Relaxed structures: In0.8125Al0.1875Sb/Al0.625Ga0.375Sb on In0.375Al0.625Sb(001)

Each layer is strained to the substrate's lattice, and an alloy is one quasirandom cell.

Bulk Al0.625Ga0.375Sb, strained in its (001) plane (Al0.625Ga0.375Sb), relaxed in r2SCAN+rVV10:
{"group": "Pm", "cell": {"a": 8.91, "b": 8.91, "c": 11.99, "beta": 90.0}, "sites": [["Al", "1a", 0.9994, 0, 0.0619], ["Al", "1b", 0.5007, 0.5, 0.0621], ["Al", "1b", 0.9994, 0.5, 0.062], ["Al", "1b", 0.9999, 0.5, 0.563], ["Al", "2c", 0.2504, 0.2496, 0.8119], ["Al", "2c", 0.2504, 0.2496, 0.313], ["Al", "2c", 0.7496, 0.2495, 0.3131], ["Ga", "1a", 0.5002, 0, 0.5631], ["Ga", "1a", 0.5006, 0, 0.0619], ["Ga", "1a", 0.9997, 0, 0.5632], ["Ga", "1b", 0.5004, 0.5, 0.563], ["Ga", "2c", 0.7495, 0.2496, 0.8119], ["Sb", "1a", 0.2501, 0, 0.6867], ["Sb", "1a", 0.251, 0, 0.1869], ["Sb", "1a", 0.7489, 0, 0.1874], ["Sb", "1a", 0.7498, 0, 0.6875], ["Sb", "1b", 0.2501, 0.5, 0.1875], ["Sb", "1b", 0.2512, 0.5, 0.6874], ["Sb", "1b", 0.7489, 0.5, 0.6881], ["Sb", "1b", 0.75, 0.5, 0.188], ["Sb", "2c", 0.5002, 0.2499, 0.4387], ["Sb", "2c", 0.5009, 0.2489, 0.9371], ["Sb", "2c", 0.9991, 0.2499, 0.9365], ["Sb", "2c", 0.9998, 0.2489, 0.438]]}

A superlattice of the two layers (22 Al, 7 Ga, 19 In and 48 Sb atoms), relaxed in r2SCAN:
96
Lattice="8.9095 0 0 0 8.9095 0 0 0 37.834" pbc="T T T"
Al 4.475 4.473 0.858
In 8.886 4.47 0.876
In 4.476 8.895 0.867
In 8.883 8.893 0.901
Sb 2.318 4.459 2.415
Sb 2.242 0 2.531
Sb 6.589 4.542 2.501
Sb 6.66 8.82 2.615
In 2.266 2.267 4.155
In 6.647 2.26 4.153
In 2.26 6.646 4.163
Al 6.646 6.645 4.161
Sb 8.823 6.665 5.709
Sb 0.002 2.236 5.787
Sb 4.539 6.592 5.813
Sb 4.457 2.316 5.893
Al 4.468 4.473 7.445
In 8.899 4.473 7.45
In 4.466 8.889 7.441
In 8.896 8.885 7.442
Sb 2.317 4.466 9.024
Sb 6.593 4.456 9.043
Sb 2.236 8.901 9.127
Sb 6.671 8.908 9.146
In 2.265 2.264 10.781
In 6.647 2.263 10.782
In 2.264 6.648 10.78
In 6.645 6.646 10.781
Sb 8.9 2.243 12.431
Sb 8.908 6.664 12.411
Sb 4.467 2.318 12.543
Sb 4.456 6.593 12.525
Al 4.473 4.468 14.131
In 8.889 4.466 14.128
In 4.472 8.899 14.12
In 8.885 8.896 14.099
Sb 2.312 4.457 15.686
Sb 2.219 0.001 15.763
Sb 6.596 4.541 15.766
Sb 6.683 8.821 15.843
In 6.668 2.248 17.4
In 2.245 2.254 17.409
In 2.241 6.66 17.414
Al 6.666 6.659 17.41
Sb 4.538 6.675 19.042
Sb 8.824 6.663 19.006
Sb 4.46 2.238 19.121
Sb 8.908 2.244 19.084
Al 8.895 8.892 20.525
Ga 4.473 4.475 20.568
Al 8.897 4.472 20.555
Al 4.47 8.894 20.563
Sb 2.236 4.475 22.046
Sb 2.219 8.89 22.041
Sb 6.679 4.459 22.079
Sb 6.692 8.906 22.072
Al 2.229 2.229 23.54
Al 6.683 2.228 23.572
Al 2.229 6.681 23.574
Al 6.683 6.682 23.58
Sb 0.006 2.236 25.062
Sb 4.451 2.225 25.064
Sb 0 6.673 25.077
Sb 4.456 6.685 25.078
Al 0.003 0.003 26.569
Ga 4.458 0.003 26.569
Ga 0 4.452 26.57
Ga 4.455 4.452 26.566
Sb 2.239 0.001 28.062
Sb 6.674 0.002 28.068
Sb 2.227 4.454 28.056
Sb 6.682 4.453 28.062
Al 2.229 2.229 29.556
Ga 6.676 2.23 29.558
Al 2.229 6.68 29.556
Ga 6.677 6.68 29.558
Sb 4.46 2.237 31.053
Sb 8.901 2.22 31.053
Sb 4.459 6.672 31.058
Sb 8.902 6.689 31.057
Ga 4.46 4.451 32.549
Al 8.906 4.452 32.545
Al 4.458 0.003 32.552
Al 8.905 0.003 32.576
Sb 2.234 4.446 34.045
Sb 6.677 4.452 34.041
Sb 2.243 0.009 34.076
Sb 6.666 0.003 34.072
Al 2.246 2.241 35.59
Al 6.664 2.24 35.562
Al 2.245 6.669 35.554
Al 6.665 6.669 35.551
Sb 8.893 2.223 37.038
Sb 8.907 6.686 37.003
Sb 4.473 2.311 37.107
Sb 4.458 6.6 37.071
